Relaxed structures from a DFT study of an adlayer of CO on Ru/Si-terminated CsCl-type RuSi(110)

They can include metastable forms and reference structures, such as a clean host or a free molecule. Learned potentials proposed many of the starting structures, and made any amorphous part.

A slab (C13O13Ru32Si32), relaxed in rev-vdW-DF2 with the first 32 atoms held:
90
Lattice="10.1525 0 0 -3.3842 9.5719 0 0 0 22.5" pbc="T T F"
Ru 0.846 1.196 6
Si 3.384 1.196 6
Ru 5.922 1.196 6
Si 8.46 1.196 6
Si 0 3.59 6
Ru 2.538 3.59 6
Si 5.076 3.59 6
Ru 7.614 3.59 6
Ru -0.846 5.982 6
Si 1.692 5.982 6
Ru 4.23 5.982 6
Si 6.768 5.982 6
Si -1.692 8.375 6
Ru 0.846 8.375 6
Si 3.384 8.375 6
Ru 5.922 8.375 6
Si 0 0 8.072
Ru 2.538 0 8.072
Si 5.076 0 8.072
Ru 7.614 0 8.072
Ru -0.846 2.393 8.072
Si 1.692 2.393 8.072
Ru 4.23 2.393 8.072
Si 6.768 2.393 8.072
Si -1.692 4.786 8.072
Ru 0.846 4.786 8.072
Si 3.384 4.786 8.072
Ru 5.922 4.786 8.072
Ru -2.538 7.179 8.072
Si 0 7.179 8.072
Ru 2.538 7.179 8.072
Si 5.076 7.179 8.072
Si 3.366 1.198 10.13
Ru 5.925 1.2 10.12
Si 8.481 1.181 10.127
Si 0.018 3.586 10.132
Si 5.055 3.604 10.127
Ru 7.617 3.593 10.123
Ru -0.845 5.984 10.121
Si 1.687 5.986 10.127
Si 6.759 5.998 10.132
Si -1.687 8.371 10.127
Ru 0.847 8.377 10.116
Si 3.392 8.359 10.13
Ru 0.848 1.193 10.187
Ru 2.539 3.586 10.182
Ru 4.227 5.983 10.187
Ru 5.919 8.375 10.182
Si 6.771 2.397 12.075
Si -1.672 4.815 12.09
Si 1.681 9.556 12.075
Ru 7.573 0.033 12.265
Ru 4.275 2.365 12.265
Ru 9.265 2.425 12.265
Ru 0.823 4.804 12.274
Ru 5.966 4.757 12.265
Ru -2.514 7.163 12.274
Ru 2.487 7.206 12.277
Ru -0.804 9.533 12.277
Si 10.146 0.015 12.39
Si 1.693 2.379 12.365
Si 3.4 4.785 12.39
Si 5.063 7.175 12.365
Si -0.018 7.153 12.498
C 7.291 0.293 14.129
C 4.615 2.185 14.129
C 8.96 2.654 14.13
C 6.285 4.546 14.13
C 0.764 4.705 14.164
C 7.566 7.074 14.164
C 2.405 7.433 14.157
C -0.561 9.531 14.157
C 10.104 0.088 14.294
C 1.749 2.325 14.265
C 3.484 4.769 14.294
C 4.995 7.209 14.265
C -0.095 7.044 14.428
O 7.141 0.457 15.262
O 4.82 2.098 15.262
O 8.784 2.785 15.264
O 6.467 4.424 15.263
O 0.714 4.627 15.318
O 7.51 7.001 15.318
O 2.376 7.607 15.302
O -0.387 9.561 15.302
O 10.061 0.143 15.442
O 1.794 2.288 15.413
O 3.551 4.746 15.442
O 4.945 7.239 15.413
O -0.141 6.978 15.566

A slab (C13O13Ru32Si32), relaxed in rev-vdW-DF2 with the first 32 atoms held:
90
Lattice="10.1525 0 0 -3.3842 9.5719 0 0 0 22.5" pbc="T T F"
Ru 0.846 1.196 6
Si 3.384 1.196 6
Ru 5.922 1.196 6
Si 8.46 1.196 6
Si 0 3.59 6
Ru 2.538 3.59 6
Si 5.076 3.59 6
Ru 7.614 3.59 6
Ru -0.846 5.982 6
Si 1.692 5.982 6
Ru 4.23 5.982 6
Si 6.768 5.982 6
Si -1.692 8.375 6
Ru 0.846 8.375 6
Si 3.384 8.375 6
Ru 5.922 8.375 6
Si 0 0 8.072
Ru 2.538 0 8.072
Si 5.076 0 8.072
Ru 7.614 0 8.072
Ru -0.846 2.393 8.072
Si 1.692 2.393 8.072
Ru 4.23 2.393 8.072
Si 6.768 2.393 8.072
Si -1.692 4.786 8.072
Ru 0.846 4.786 8.072
Si 3.384 4.786 8.072
Ru 5.922 4.786 8.072
Ru -2.538 7.179 8.072
Si 0 7.179 8.072
Ru 2.538 7.179 8.072
Si 5.076 7.179 8.072
Si 3.366 1.201 10.132
Ru 5.919 1.192 10.123
Si 8.482 1.183 10.127
Si 0.018 3.588 10.13
Si 5.056 3.605 10.127
Ru 7.612 3.586 10.12
Ru -0.846 5.982 10.116
Si 1.688 5.986 10.127
Si 6.761 5.999 10.13
Si -1.687 8.373 10.127
Ru 0.845 8.373 10.122
Si 3.395 8.36 10.132
Ru 0.846 1.201 10.182
Ru 2.537 3.594 10.186
Ru 4.235 5.984 10.182
Ru 5.927 8.376 10.186
Si 6.766 2.389 12.075
Si -1.681 4.801 12.074
Si 1.671 9.542 12.092
Ru 7.571 0.029 12.264
Ru 4.272 2.361 12.265
Ru 9.262 2.422 12.265
Ru 0.803 4.828 12.277
Ru 5.964 4.753 12.265
Ru -2.485 7.152 12.277
Ru 2.517 7.193 12.273
Ru -0.826 9.557 12.273
Si 10.136 0.001 12.39
Si 1.692 2.41 12.365
Si 3.391 4.77 12.39
Si 5.093 7.184 12.365
Si 0.022 7.21 12.494
C 7.248 0.236 14.129
C 4.575 2.126 14.129
C 8.919 2.6 14.128
C 6.247 4.49 14.128
C 2.599 0.093 14.163
C 0.549 4.844 14.155
C -2.384 6.919 14.155
C 2.605 7.267 14.163
C 10.043 0.012 14.294
C 1.621 2.472 14.265
C 3.432 4.687 14.294
C 5.174 7.138 14.265
C 0.117 7.344 14.421
O 2.639 0.174 15.317
O 7.063 0.355 15.263
O 4.748 1.991 15.263
O 8.714 2.687 15.261
O 6.397 4.325 15.261
O 0.368 4.824 15.299
O -2.344 6.741 15.299
O 2.668 7.332 15.317
O 9.969 0.032 15.441
O 1.565 2.515 15.412
O 3.475 4.624 15.441
O 5.234 7.1 15.412
O 0.176 7.428 15.557

A slab (C14O14Ru32Si32), relaxed in rev-vdW-DF2 with the first 32 atoms held:
92
Lattice="10.1525 0 0 -3.3842 9.5719 0 0 0 22.5" pbc="T T F"
Ru 0.846 1.196 6
Si 3.384 1.196 6
Ru 5.922 1.196 6
Si 8.46 1.196 6
Si 0 3.59 6
Ru 2.538 3.59 6
Si 5.076 3.59 6
Ru 7.614 3.59 6
Ru -0.846 5.982 6
Si 1.692 5.982 6
Ru 4.23 5.982 6
Si 6.768 5.982 6
Si -1.692 8.375 6
Ru 0.846 8.375 6
Si 3.384 8.375 6
Ru 5.922 8.375 6
Si 0 0 8.072
Ru 2.538 0 8.072
Si 5.076 0 8.072
Ru 7.614 0 8.072
Ru -0.846 2.393 8.072
Si 1.692 2.393 8.072
Ru 4.23 2.393 8.072
Si 6.768 2.393 8.072
Si -1.692 4.786 8.072
Ru 0.846 4.786 8.072
Si 3.384 4.786 8.072
Ru 5.922 4.786 8.072
Ru -2.538 7.179 8.072
Si 0 7.179 8.072
Ru 2.538 7.179 8.072
Si 5.076 7.179 8.072
Ru 0.842 1.205 10.138
Si 3.376 1.206 10.112
Ru 5.949 1.181 10.108
Si 8.473 1.197 10.105
Si -0.023 3.604 10.133
Si 5.129 3.573 10.125
Ru 7.638 3.578 10.121
Ru -0.86 6.015 10.087
Si 6.788 5.97 10.109
Si -1.731 8.398 10.116
Ru 0.845 8.387 10.124
Si 3.399 8.378 10.133
Ru 2.543 3.578 10.234
Si 1.675 5.967 10.168
Ru 5.911 8.35 10.168
Ru 4.172 5.987 10.275
Si 5.093 0.009 12.044
Si -0.063 7.202 12.047
Ru 2.525 0.038 12.239
Si 3.508 4.624 12.213
Ru 6.013 4.735 12.248
Ru 4.368 2.301 12.266
Ru -0.808 2.377 12.271
Si 1.711 2.415 12.312
Ru 0.674 4.877 12.257
Ru -2.502 7.179 12.266
Si 5.117 7.195 12.34
Ru 4.23 9.56 12.269
Ru 2.392 7.269 12.42
Si 6.77 9.549 12.432
Si 6.861 2.393 12.474
Si 8.436 4.744 12.525
C 3.107 5.712 13.706
C 2.587 0.065 14.138
C 4.527 1.954 14.125
C -0.518 2.447 14.14
C 2.117 2.868 14.113
C 5.626 4.589 14.104
C 0.636 5.117 14.145
C -2.113 7.199 14.121
C 1.707 7.788 14.107
C 3.939 9.406 14.137
C 5.314 7.141 14.233
C 6.659 9.509 14.349
C 7.05 2.338 14.403
C 8.243 4.71 14.459
O 3.15 5.634 14.899
O 4.63 1.687 15.244
O 2.278 3.053 15.238
O 5.405 4.408 15.223
O -1.858 7.292 15.247
O 1.336 7.997 15.176
O 2.555 0.15 15.289
O -0.336 2.55 15.281
O 0.579 5.315 15.282
O 3.767 9.245 15.271
O 5.415 7.097 15.377
O 7.188 2.269 15.538
O 6.582 9.481 15.492
O 8.092 4.713 15.593

A slab (C14O14Ru32Si32), relaxed in rev-vdW-DF2 with the first 32 atoms held:
92
Lattice="10.1525 0 0 -3.3842 9.5719 0 0 0 22.5" pbc="T T F"
Ru 0.846 1.196 6
Si 3.384 1.196 6
Ru 5.922 1.196 6
Si 8.46 1.196 6
Si 0 3.59 6
Ru 2.538 3.59 6
Si 5.076 3.59 6
Ru 7.614 3.59 6
Ru -0.846 5.982 6
Si 1.692 5.982 6
Ru 4.23 5.982 6
Si 6.768 5.982 6
Si -1.692 8.375 6
Ru 0.846 8.375 6
Si 3.384 8.375 6
Ru 5.922 8.375 6
Si 0 0 8.072
Ru 2.538 0 8.072
Si 5.076 0 8.072
Ru 7.614 0 8.072
Ru -0.846 2.393 8.072
Si 1.692 2.393 8.072
Ru 4.23 2.393 8.072
Si 6.768 2.393 8.072
Si -1.692 4.786 8.072
Ru 0.846 4.786 8.072
Si 3.384 4.786 8.072
Ru 5.922 4.786 8.072
Ru -2.538 7.179 8.072
Si 0 7.179 8.072
Ru 2.538 7.179 8.072
Si 5.076 7.179 8.072
Si 3.376 1.195 10.123
Ru 5.917 1.189 10.126
Si 8.472 1.18 10.124
Si 0.019 3.583 10.124
Si 5.057 3.595 10.124
Ru 7.614 3.589 10.12
Ru -0.841 5.989 10.127
Si 1.699 5.984 10.123
Si 6.757 5.998 10.124
Si -1.693 8.383 10.123
Si 3.385 8.367 10.123
Ru 0.835 1.204 10.164
Ru 2.538 3.59 10.168
Ru 4.241 5.975 10.165
Ru 0.846 8.375 10.156
Ru 5.922 8.375 10.169
Si 6.755 2.375 12.073
Si -1.681 4.801 12.073
Ru 2.522 0.01 12.252
Ru 7.588 0.017 12.255
Ru 4.254 2.374 12.254
Ru 9.264 2.422 12.254
Ru 0.819 4.804 12.255
Ru 5.964 4.754 12.255
Ru -2.512 7.159 12.255
Ru 2.553 7.168 12.252
Si 10.133 0.008 12.366
Si 1.676 2.408 12.367
Si 3.398 4.77 12.366
Si 0.015 7.2 12.359
Si 5.096 7.169 12.365
Si 1.677 9.551 12.356
C 2.456 0.06 14.145
C 7.494 0.218 14.14
C 4.476 2.352 14.139
C 8.938 2.647 14.117
C 6.285 4.523 14.118
C 0.585 4.828 14.139
C -2.411 6.947 14.139
C 2.623 7.123 14.145
C 10.066 0.012 14.271
C 1.633 2.467 14.272
C 3.425 4.71 14.271
C 5.166 7.147 14.27
C 0.073 7.282 14.261
C 1.623 9.475 14.258
O 8.755 2.772 15.249
O 2.436 0.078 15.303
O 7.469 0.363 15.287
O 4.62 2.377 15.287
O 6.464 4.392 15.25
O 0.432 4.803 15.285
O -2.383 6.794 15.285
O 2.647 7.109 15.303
O 10.018 0.029 15.419
O 1.59 2.507 15.419
O 3.457 4.669 15.419
O 5.218 7.12 15.417
O 0.099 7.319 15.405
O 1.599 9.441 15.402

A slab (C14O14Ru32Si32), relaxed in rev-vdW-DF2 with the first 32 atoms held:
92
Lattice="10.1525 0 0 -3.3842 9.5719 0 0 0 22.5" pbc="T T F"
Ru 0.846 1.196 6
Si 3.384 1.196 6
Ru 5.922 1.196 6
Si 8.46 1.196 6
Si 0 3.59 6
Ru 2.538 3.59 6
Si 5.076 3.59 6
Ru 7.614 3.59 6
Ru -0.846 5.982 6
Si 1.692 5.982 6
Ru 4.23 5.982 6
Si 6.768 5.982 6
Si -1.692 8.375 6
Ru 0.846 8.375 6
Si 3.384 8.375 6
Ru 5.922 8.375 6
Si 0 0 8.072
Ru 2.538 0 8.072
Si 5.076 0 8.072
Ru 7.614 0 8.072
Ru -0.846 2.393 8.072
Si 1.692 2.393 8.072
Ru 4.23 2.393 8.072
Si 6.768 2.393 8.072
Si -1.692 4.786 8.072
Ru 0.846 4.786 8.072
Si 3.384 4.786 8.072
Ru 5.922 4.786 8.072
Ru -2.538 7.179 8.072
Si 0 7.179 8.072
Ru 2.538 7.179 8.072
Si 5.076 7.179 8.072
Si 3.402 1.19 10.138
Ru 5.88 1.206 10.085
Si 8.394 1.216 10.139
Si 0.023 3.576 10.108
Ru 2.559 3.602 10.141
Si 5.076 3.564 10.107
Ru 7.6 3.597 10.092
Ru -0.836 5.963 10.117
Si 1.722 5.968 10.121
Si 6.774 5.956 10.102
Ru 0.86 8.339 10.101
Ru 0.841 1.208 10.22
Ru 4.229 6.051 10.245
Si -1.665 8.401 10.153
Si 3.364 8.417 10.166
Ru 5.985 8.383 10.28
Si 8.457 4.753 12.03
Si 0.059 7.159 12.034
Si 10.027 0.143 12.244
Ru 0.88 4.743 12.242
Si 5.284 7.09 12.175
Ru 7.453 0.17 12.266
Ru 4.165 2.408 12.285
Ru 9.207 2.488 12.259
Ru 5.964 4.739 12.262
Ru -0.715 9.492 12.261
Si 1.638 2.342 12.358
Si 3.382 4.795 12.381
Ru -2.353 7.056 12.419
Ru 2.443 7.232 12.429
Si 5.061 0.095 12.614
Si 6.641 2.401 12.585
C 4.222 7.346 13.688
C 6.927 8.537 13.723
C 7.914 0.291 14.115
C 3.834 2.372 14.148
C 8.951 2.898 14.095
C 0.802 4.661 14.138
C 6.09 5.097 14.129
C -1.7 6.537 14.117
C -0.715 9.248 14.15
C 1.18 1.876 14.154
C 1.752 7.19 14.181
C 3.44 4.878 14.305
C 6.416 2.528 14.518
C 5.268 0.128 14.558
O 4.342 7.388 14.879
O 6.833 8.54 14.91
O 8.141 0.467 15.231
O 8.814 3.201 15.203
O -1.368 6.294 15.19
O 0.963 1.651 15.263
O 3.619 2.271 15.284
O 0.827 4.542 15.286
O 6.193 5.351 15.25
O 1.444 7.1 15.289
O -0.691 9.067 15.291
O 3.457 4.973 15.445
O 6.247 2.678 15.64
O 5.446 0.09 15.686

A slab (C14O14Ru32Si32), relaxed in rev-vdW-DF2 with the first 32 atoms held:
92
Lattice="10.1525 0 0 -3.3842 9.5719 0 0 0 22.5" pbc="T T F"
Ru 0.846 1.196 6
Si 3.384 1.196 6
Ru 5.922 1.196 6
Si 8.46 1.196 6
Si 0 3.59 6
Ru 2.538 3.59 6
Si 5.076 3.59 6
Ru 7.614 3.59 6
Ru -0.846 5.982 6
Si 1.692 5.982 6
Ru 4.23 5.982 6
Si 6.768 5.982 6
Si -1.692 8.375 6
Ru 0.846 8.375 6
Si 3.384 8.375 6
Ru 5.922 8.375 6
Si 0 0 8.072
Ru 2.538 0 8.072
Si 5.076 0 8.072
Ru 7.614 0 8.072
Ru -0.846 2.393 8.072
Si 1.692 2.393 8.072
Ru 4.23 2.393 8.072
Si 6.768 2.393 8.072
Si -1.692 4.786 8.072
Ru 0.846 4.786 8.072
Si 3.384 4.786 8.072
Ru 5.922 4.786 8.072
Ru -2.538 7.179 8.072
Si 0 7.179 8.072
Ru 2.538 7.179 8.072
Si 5.076 7.179 8.072
Si 3.397 1.189 10.101
Ru 5.941 1.184 10.097
Si 8.447 1.219 10.124
Si 5.14 3.57 10.11
Ru 7.622 3.601 10.086
Ru -0.832 6.01 10.108
Si 6.795 5.965 10.117
Si -1.718 8.371 10.113
Ru 0.869 8.379 10.126
Si 3.4 8.373 10.124
Ru 0.833 1.186 10.196
Si -0.044 3.605 10.172
Ru 2.475 3.586 10.239
Si 1.673 5.968 10.178
Ru 4.171 5.971 10.243
Ru 5.915 8.35 10.169
Si 5.122 0.026 12.071
Si -0.034 7.205 12.057
Si 1.792 2.247 12.173
Ru 4.34 2.325 12.232
Si 3.522 4.633 12.154
Ru 5.993 4.744 12.242
Ru 7.618 0 12.254
Ru 9.19 2.43 12.267
Ru -2.514 7.154 12.266
Si 5.102 7.196 12.338
Ru -0.788 9.527 12.252
Si -3.374 9.559 12.342
Ru 0.647 4.917 12.448
Ru 2.456 7.269 12.409
Si 6.783 2.378 12.529
Si 8.388 4.737 12.611
C 1.439 3.298 13.682
C 3.072 5.608 13.683
C 4.071 2.407 14.125
C 5.69 4.763 14.116
C -2.195 7.146 14.132
C -0.551 9.497 14.142
C 0.166 0.005 14.232
C 7.566 0.007 14.151
C 9.307 2.308 14.159
C 0.488 5.509 14.225
C 5.235 7.254 14.233
C 2.047 7.87 14.153
C 6.653 2.329 14.461
C 8.258 4.631 14.56
O 1.553 3.173 14.864
O 3.111 5.486 14.872
O 9.31 2.268 15.315
O 3.954 2.427 15.267
O 5.539 4.711 15.26
O 0.469 5.792 15.341
O -1.995 7.203 15.271
O 1.887 8.143 15.259
O -0.42 9.494 15.287
O 4.173 9.549 15.308
O 5.3 7.278 15.379
O -3.136 9.528 15.375
O 6.556 2.308 15.598
O 8.172 4.576 15.697
